Relaxed structures: I4/mmm La2BiO2(103) on P63/mmc Ru(0001)

2 cells of La2BiO2(103) on 12 of Ru(0001), with [010] along [11-20]; the film is strained by +3.7% and −3.5% in the plane and −0.1% along its normal. The learned potential PET-MAD placed the film on the substrate, for up to three pairs of terminations. DFT then relaxed up to 6 Å on each side of the interface, with the rest of the substrate held and the rest of the film rigid, and the same atoms of each slab alone.

The interface (8 Bi, 16 La, 16 O and 72 Ru atoms), relaxed in r2SCAN+rVV10:
112
Lattice="-8.0975 0 0 2.6992 -9.3502 0 0 0 38.4" pbc="T T F"
Ru -5.397 -7.793 7.524
Ru -2.698 -7.793 7.524
Ru 0.001 -7.793 7.524
Ru -4.048 -5.455 7.524
Ru -1.349 -5.455 7.524
Ru 1.35 -5.455 7.524
Ru -5.397 -3.118 7.524
Ru -2.698 -3.118 7.524
Ru 0.001 -3.118 7.524
Ru -6.747 -0.78 7.524
Ru -4.048 -0.78 7.524
Ru -1.349 -0.78 7.524
Ru -4.049 -8.571 9.577
Ru -1.349 -8.571 9.577
Ru 1.35 -8.571 9.577
Ru -5.398 -6.233 9.577
Ru -2.699 -6.233 9.577
Ru 0 -6.233 9.577
Ru -6.748 -3.896 9.577
Ru -4.049 -3.896 9.577
Ru -1.349 -3.896 9.577
Ru -5.398 -1.558 9.577
Ru -2.699 -1.558 9.577
Ru 0 -1.558 9.577
Ru -5.399 -7.793 11.728
Ru -2.7 -7.793 11.728
Ru -0.001 -7.793 11.728
Ru -4.049 -5.455 11.728
Ru -1.35 -5.455 11.728
Ru 1.349 -5.455 11.728
Ru -5.399 -3.118 11.728
Ru -2.7 -3.118 11.728
Ru -0.001 -3.118 11.728
Ru -6.749 -0.78 11.728
Ru -4.049 -0.78 11.728
Ru -1.35 -0.78 11.728
Ru -4.058 -8.588 13.896
Ru -1.346 -8.589 13.881
Ru 1.362 -8.586 13.9
Ru -5.394 -6.258 13.87
Ru 0.011 -6.252 13.871
Ru -2.706 -6.248 13.869
Ru -6.744 -3.895 13.895
Ru -4.049 -3.898 13.892
Ru -1.346 -3.891 13.893
Ru -5.401 -1.564 13.9
Ru -2.69 -1.563 13.899
Ru 0.003 -1.564 13.914
Ru -1.354 -5.471 15.937
Ru -5.401 -7.814 16.046
Ru -2.718 -7.804 15.981
Ru 0.006 -7.809 15.991
Ru -4.07 -5.452 15.98
Ru 1.361 -5.462 15.968
Ru -5.396 -3.12 16.02
Ru -2.704 -3.123 16.016
Ru -0.002 -3.12 16.026
Ru -4.056 -0.79 16
Ru -6.767 -0.778 16.063
Ru -1.344 -0.777 16.068
Ru -1.357 -8.528 17.99
Ru -5.406 -6.227 18.03
Ru -2.669 -6.229 17.965
Ru -0.032 -6.227 17.967
Ru -1.347 -3.956 18.063
Ru -6.746 -3.929 18.083
Ru -4.074 -3.923 18.122
Ru -5.394 -1.584 18.092
Ru -2.706 -1.584 18.084
Ru -0.028 -1.584 18.122
Ru -3.992 -8.534 18.159
Ru 1.291 -8.527 18.175
O -3.375 -8.381 20.23
O 0.853 -8.399 20.276
Bi -1.623 -2.737 20.437
Bi -5.575 -3.017 20.456
La -3.335 -6.056 20.837
La 0.728 -6.08 20.84
La -1.257 -9.189 20.945
La -5.281 -9.204 21.133
O -5.339 -6.884 21.731
O -1.301 -6.926 21.687
O -3.359 -5.406 23.156
O 0.673 -5.416 23.161
La 0.619 -3.154 23.845
La -3.429 -3.134 23.839
La -5.378 -6.357 23.988
La -1.337 -6.375 23.968
Bi -5.739 -0.069 23.971
Bi -1.754 -0.006 24.037
O -5.449 -4.051 24.625
O -1.402 -4.051 24.625
O -3.486 -2.703 26.171
O 0.562 -2.703 26.171
La -7.61 -0.478 26.882
La -3.561 -0.478 26.882
La -5.492 -3.651 26.954
La -1.443 -3.651 26.954
Bi -3.225 -6.616 27.213
Bi 0.824 -6.616 27.213
O -5.581 -1.375 27.716
O -1.532 -1.375 27.716
O -7.651 -0.244 29.322
O -3.602 -0.244 29.322
Bi -3.328 -4.392 29.827
Bi 0.721 -4.392 29.827
La -5.627 -1.152 29.99
La -1.578 -1.152 29.99
La -4.999 -7.399 30.203
La -0.95 -7.399 30.203
O -2.967 -8.337 30.864
O 1.082 -8.337 30.864

The strained slab of I4/mmm La2BiO2(103) alone (8 Bi, 16 La and 16 O atoms), relaxed in r2SCAN+rVV10:
40
Lattice="-8.0975 0 0 2.6992 -9.3502 0 0 0 24" pbc="T T F"
O -3.365 -8.296 6.713
O 0.717 -8.184 6.671
Bi -5.096 -3.004 7.137
Bi -1.876 -2.858 7.122
La 0.701 -5.964 7.342
La -5.414 -9.103 7.428
La -1.313 -9.108 7.414
La -3.366 -6.023 7.383
O -5.404 -6.873 8.127
O -1.307 -6.835 8.104
O 0.668 -5.446 9.598
O -3.378 -5.525 9.668
La -3.435 -3.183 10.312
La 0.618 -3.157 10.326
Bi -3.09 -9.341 10.516
Bi 0.954 -9.319 10.545
La -5.406 -6.38 10.472
La -1.333 -6.385 10.461
O -5.476 -4.111 11.145
O -1.389 -4.111 11.136
O -3.494 -2.735 12.663
O 0.555 -2.735 12.663
La -5.5 -3.683 13.446
La -1.451 -3.683 13.446
La -7.618 -0.51 13.374
La -3.569 -0.51 13.374
Bi -3.233 -6.648 13.705
Bi 0.816 -6.648 13.705
O -5.589 -1.407 14.208
O -1.54 -1.407 14.208
O -7.659 -0.276 15.814
O -3.61 -0.276 15.814
Bi -3.335 -4.425 16.319
Bi 0.713 -4.425 16.319
La -5.635 -1.184 16.482
La -1.586 -1.184 16.482
La -5.007 -7.431 16.695
La -0.958 -7.431 16.695
O -2.975 -8.369 17.356
O 1.074 -8.369 17.356
